Relaxed structures: Ni(111) on Ga2O3(0001) (corundum structure)

The metal film is strained to fit the substrate, and the learned potential PET-MAD placed it. DFT then relaxed the substrate's upper half and the film's two nearest planes, with the rest of the film rigid.

The substrate's slab alone (24 Ga and 36 O atoms), relaxed in r2SCAN+rVV10:
60
Lattice="-7.4617 -4.308 0 0 -8.6161 0 0 0 26.4578" pbc="T T F"
Ga -4.977 -5.747 5.5
Ga -0.002 -5.747 5.5
Ga -2.49 -1.439 5.5
O -5.697 -10.117 5.609
O -3.319 -8.493 5.609
O -5.914 -7.246 5.609
O -0.939 -7.245 5.609
O -3.21 -5.809 5.609
O -5.806 -4.185 5.609
O -0.831 -4.185 5.609
O -3.426 -2.937 5.609
O -0.723 -1.5 5.609
Ga -4.976 -8.618 6.5
Ga -2.489 -4.31 6.5
Ga -0.002 -0.002 6.5
Ga -2.489 -7.182 6.855
Ga -4.976 -2.874 6.855
Ga -0.002 -2.874 6.855
O -6.692 -11.594 7.846
O -4.208 -9.951 7.846
O -6.514 -8.615 7.846
O -1.54 -8.615 7.846
O -4.205 -7.286 7.846
O -6.695 -5.643 7.846
O -1.72 -5.643 7.846
O -4.027 -4.307 7.846
O -1.717 -2.978 7.846
Ga -4.974 -5.744 8.686
Ga 0 -5.744 8.686
Ga -2.487 -1.436 8.686
Ga -4.974 -8.616 9.24
Ga -2.487 -4.308 9.24
Ga 0 0 9.24
O -5.922 -10.051 10.102
O -3.259 -8.719 10.102
O -5.744 -7.079 10.103
O -0.769 -7.079 10.103
O -3.435 -5.743 10.102
O -5.746 -4.411 10.102
O -0.771 -4.411 10.102
O -3.256 -2.771 10.103
O -0.947 -1.435 10.102
Ga -2.487 -7.181 11.093
Ga -4.975 -2.873 11.093
Ga 0 -2.873 11.093
Ga -4.975 -5.745 11.454
Ga 0 -5.745 11.454
Ga -2.488 -1.437 11.454
O -6.524 -11.426 12.338
O -4.146 -10.179 12.338
O -6.742 -8.553 12.338
O -1.767 -8.553 12.338
O -4.037 -7.118 12.338
O -6.633 -5.871 12.338
O -1.659 -5.871 12.338
O -4.255 -4.245 12.338
O -1.549 -2.81 12.338
Ga -4.975 -8.617 12.436
Ga -2.488 -4.309 12.436
Ga 0 -0.001 12.436

The strained film alone (52 Ni atoms), relaxed in r2SCAN+rVV10:
52
Lattice="-7.4617 -4.308 0 0 -8.6161 0 0 0 26.4578" pbc="T T F"
Ni -7.347 -11.606 14.709
Ni -5.625 -9.949 14.709
Ni -1.607 -8.955 14.709
Ni -3.903 -8.293 14.709
Ni -6.199 -7.63 14.709
Ni -2.181 -6.636 14.709
Ni -4.477 -5.973 14.709
Ni -6.773 -5.31 14.709
Ni -0.46 -4.979 14.709
Ni -2.755 -4.316 14.709
Ni -5.051 -3.653 14.709
Ni -1.033 -2.659 14.709
Ni -3.329 -1.996 14.709
Ni -6.012 -11.274 16.724
Ni -4.29 -9.617 16.724
Ni -6.585 -8.954 16.724
Ni -0.272 -8.623 16.724
Ni -2.568 -7.96 16.724
Ni -4.864 -7.297 16.724
Ni -7.159 -6.634 16.724
Ni -0.846 -6.303 16.724
Ni -3.142 -5.64 16.724
Ni -5.438 -4.977 16.724
Ni -1.42 -3.983 16.724
Ni -3.716 -3.321 16.724
Ni -1.994 -1.664 16.724
Ni -4.676 -10.942 18.751
Ni -6.972 -10.28 18.751
Ni -2.954 -9.285 18.751
Ni -5.25 -8.622 18.751
Ni -1.232 -7.628 18.751
Ni -3.528 -6.966 18.751
Ni -5.824 -6.303 18.751
Ni -1.806 -5.309 18.751
Ni -4.102 -4.646 18.751
Ni -6.398 -3.983 18.751
Ni -0.084 -3.652 18.751
Ni -2.38 -2.989 18.751
Ni -0.658 -1.332 18.751
Ni -7.354 -11.605 20.753
Ni -5.632 -9.948 20.753
Ni -1.615 -8.954 20.753
Ni -3.91 -8.291 20.753
Ni -6.206 -7.628 20.753
Ni -2.189 -6.634 20.753
Ni -4.484 -5.971 20.753
Ni -6.78 -5.309 20.753
Ni -0.467 -4.977 20.753
Ni -2.763 -4.314 20.753
Ni -5.058 -3.652 20.753
Ni -1.041 -2.658 20.753
Ni -3.337 -1.995 20.753
